Relaxed surfaces of MnFe14Ga (Cmmm)

Miller indices refer to the conventional cell with roughly a = 5.7 Å, b = 8.1 Å, c = 8.1 Å. A slab's termination, or an adsorbate's site, needn't be the most stable one. Unless it was free, the lattice is the bulk crystal's, which may come from another functional.

A (001) slab (28 Fe, 2 Ga and 2 Mn atoms, net moment 81.6 μB), relaxed in r2SCAN with the first 16 atoms held:
32
Lattice="4.9993 0 0 -1.654 4.7178 0 0 0 28.4924" pbc="T T F"
Fe 0.832 1.174 5.95
Fe 2.513 3.544 5.95
Fe 3.333 1.181 5.971
Fe 0.012 3.536 5.971
Fe 0 0 7.911
Fe 2.5 0 7.947
Fe -0.827 2.359 7.947
Fe 1.673 2.359 7.924
Fe 0.837 1.18 9.9
Fe 2.509 3.538 9.9
Fe 3.347 1.172 9.984
Fe -0.001 3.546 9.984
Mn 0 0 11.992
Fe 2.5 0 11.992
Fe -0.827 2.359 11.992
Ga 1.673 2.359 11.992
Fe 3.346 1.173 13.996
Fe 0 3.545 13.996
Fe 0.837 1.18 14.086
Fe 2.509 3.538 14.086
Fe 2.5 0 16.026
Fe -0.827 2.359 16.026
Fe 0 0 16.055
Fe 1.673 2.359 16.055
Fe 3.348 1.171 18.037
Fe -0.002 3.547 18.037
Fe 0.835 1.178 18.077
Fe 2.51 3.54 18.077
Fe 2.5 0 19.902
Fe -0.827 2.359 19.902
Mn 0 0 20.322
Ga 1.673 2.359 20.282

A (001) slab with O added as an adsorbate (84 Fe, 6 Ga, 6 Mn and 1 O atoms, net moment 245.2 μB), relaxed in r2SCAN with the first 48 atoms held:
97
Lattice="-6.6533 4.7178 0 -1.6912 -9.4355 0 0 0 28.4924" pbc="T T F"
Mn -3.345 -4.718 5.667
Ga -6.672 -2.359 5.711
Ga -1.673 -2.359 5.711
Mn -4.999 0 5.667
Mn 0 0 5.667
Ga -3.327 2.359 5.711
Fe -2.518 -7.077 6.081
Fe -5.845 -4.718 6.081
Fe -0.846 -4.718 6.081
Fe -4.172 -2.359 6.081
Fe -2.5 0 6.081
Fe -5.826 2.359 6.081
Fe -4.182 -5.897 7.914
Fe -1.695 -5.888 7.943
Fe -7.508 -3.538 7.914
Fe -4.996 -3.547 7.943
Fe -2.509 -3.538 7.914
Fe -5.836 -1.179 7.914
Fe -3.349 -1.171 7.943
Fe -0.836 -1.179 7.914
Fe -6.65 1.171 7.943
Fe -4.163 1.179 7.914
Fe -1.651 1.171 7.943
Fe -5.003 3.547 7.943
Fe -2.518 -7.077 9.945
Fe -5.845 -4.718 9.945
Fe -3.345 -4.718 9.945
Fe -0.846 -4.718 9.945
Fe -6.672 -2.359 9.945
Fe -4.172 -2.359 9.945
Fe -1.673 -2.359 9.945
Fe -4.999 0 9.945
Fe -2.5 0 9.945
Fe 0 0 9.945
Fe -5.826 2.359 9.945
Fe -3.327 2.359 9.945
Fe -4.182 -5.898 11.908
Fe -7.508 -3.538 11.908
Fe -2.509 -3.538 11.908
Fe -5.836 -1.18 11.908
Fe -0.837 -1.18 11.908
Fe -4.163 1.18 11.908
Fe -1.693 -5.89 11.992
Fe -4.998 -3.546 11.992
Fe -3.347 -1.172 11.992
Fe -6.652 1.172 11.992
Fe -1.653 1.172 11.992
Fe -5.001 3.546 11.992
Ga -5.015 -7.076 13.987
Fe -2.515 -7.078 14.006
Fe -5.844 -4.718 14.005
Mn -3.344 -4.717 13.993
Ga -6.67 -2.358 13.985
Fe -4.17 -2.359 14.007
Ga -1.672 -2.36 13.99
Fe -7.498 -0.001 14.005
Mn -4.998 -0.001 13.993
Fe -2.498 -0.001 14.004
Fe -5.824 2.357 14.005
Mn -6.653 4.714 13.995
Fe -3.343 -8.259 16.008
Fe -1.693 -5.891 16.01
Fe -4.999 -3.542 16.01
Fe -3.346 -1.172 16.01
Fe -6.652 1.174 16.01
Fe -5.002 3.544 16.007
Fe -4.183 -5.896 16.083
Fe -7.502 -3.535 16.078
Fe -2.51 -3.532 16.092
Fe -5.837 -1.184 16.08
Fe -0.84 -1.187 16.086
Fe -4.157 1.183 16.079
Fe -5.022 -7.067 18.05
Fe -5.854 -4.715 18.039
Fe -0.849 -4.712 18.027
Fe -2.503 0.011 18.04
Fe -2.517 -7.064 18.054
Fe -3.35 -4.705 18.088
Fe -6.68 -2.357 18.061
Fe -4.174 -2.354 18.06
Fe -1.685 -2.353 18.077
Fe -5.001 0.012 18.068
Fe -0.008 0.005 18.059
Fe -5.836 2.357 18.055
Fe -3.363 -8.222 20.025
Fe -4.23 -5.875 20.018
Fe -7.55 -3.564 20.043
Fe -5.072 -3.518 20.028
Fe -5.824 -1.175 19.998
Fe -3.371 -1.124 20.029
Fe -0.863 -1.128 20.015
Fe -4.159 1.221 20.043
Fe -5.014 3.538 20.025
Fe -1.704 -5.903 20.086
Fe -2.612 -3.464 20.145
Fe -6.665 1.209 20.085
O -1.302 -4.39 21.152

A (001) slab (84 Fe, 6 Ga and 6 Mn atoms, net moment 245.2 μB), relaxed in r2SCAN with the first 48 atoms held:
96
Lattice="-6.6533 4.7178 0 -1.6912 -9.4355 0 0 0 28.4924" pbc="T T F"
Mn -3.345 -4.718 5.667
Ga -6.672 -2.359 5.711
Ga -1.673 -2.359 5.711
Mn -4.999 0 5.667
Mn 0 0 5.667
Ga -3.327 2.359 5.711
Fe -2.518 -7.077 6.081
Fe -5.845 -4.718 6.081
Fe -0.846 -4.718 6.081
Fe -4.172 -2.359 6.081
Fe -2.5 0 6.081
Fe -5.826 2.359 6.081
Fe -4.182 -5.897 7.914
Fe -1.695 -5.888 7.943
Fe -7.508 -3.538 7.914
Fe -4.996 -3.547 7.943
Fe -2.509 -3.538 7.914
Fe -5.836 -1.179 7.914
Fe -3.349 -1.171 7.943
Fe -0.836 -1.179 7.914
Fe -6.65 1.171 7.943
Fe -4.163 1.179 7.914
Fe -1.651 1.171 7.943
Fe -5.003 3.547 7.943
Fe -2.518 -7.077 9.945
Fe -5.845 -4.718 9.945
Fe -3.345 -4.718 9.945
Fe -0.846 -4.718 9.945
Fe -6.672 -2.359 9.945
Fe -4.172 -2.359 9.945
Fe -1.673 -2.359 9.945
Fe -4.999 0 9.945
Fe -2.5 0 9.945
Fe 0 0 9.945
Fe -5.826 2.359 9.945
Fe -3.327 2.359 9.945
Fe -4.182 -5.898 11.908
Fe -7.508 -3.538 11.908
Fe -2.509 -3.538 11.908
Fe -5.836 -1.18 11.908
Fe -0.837 -1.18 11.908
Fe -4.163 1.18 11.908
Fe -1.693 -5.89 11.992
Fe -4.998 -3.546 11.992
Fe -3.347 -1.172 11.992
Fe -6.652 1.172 11.992
Fe -1.653 1.172 11.992
Fe -5.001 3.546 11.992
Fe -2.521 -7.074 14.006
Fe -5.848 -4.715 14.006
Mn -3.349 -4.715 13.995
Fe -0.849 -4.715 14.006
Ga -6.674 -2.356 13.987
Fe -4.175 -2.356 14.006
Ga -1.676 -2.357 13.988
Mn -5.002 0.003 13.995
Fe -2.503 0.002 14.006
Mn -0.003 0.002 13.995
Fe -5.829 2.362 14.006
Ga -3.329 2.362 13.988
Fe -3.354 -8.255 16.007
Fe -1.701 -5.882 16.008
Fe -5.008 -3.537 16.008
Fe -3.356 -1.164 16.009
Fe -6.663 1.18 16.008
Fe -5.01 3.553 16.008
Fe -4.194 -5.893 16.085
Fe -7.514 -3.526 16.084
Fe -2.516 -3.526 16.086
Fe -5.848 -1.176 16.085
Fe -0.849 -1.177 16.085
Fe -4.169 1.191 16.084
Fe -2.532 -7.063 18.042
Fe -5.86 -4.706 18.044
Fe -0.86 -4.705 18.044
Fe -4.188 -2.346 18.044
Fe -2.514 0.014 18.044
Fe -5.842 2.37 18.043
Fe -1.706 -9.423 18.073
Fe -5.033 -7.063 18.065
Fe -3.36 -4.704 18.077
Fe -6.688 -2.346 18.067
Fe -1.689 -2.346 18.067
Fe -5.014 0.014 18.075
Fe -3.372 -8.229 20.019
Fe -4.2 -5.871 20.038
Fe -1.701 -5.887 20.025
Fe -7.534 -3.535 20.039
Fe -5.034 -3.515 20.019
Fe -2.539 -3.526 20.046
Fe -5.851 -1.153 20.036
Fe -3.357 -1.166 20.018
Fe -0.855 -1.152 20.036
Fe -6.685 1.202 20.026
Fe -4.184 1.19 20.038
Fe -5.011 3.545 20.019
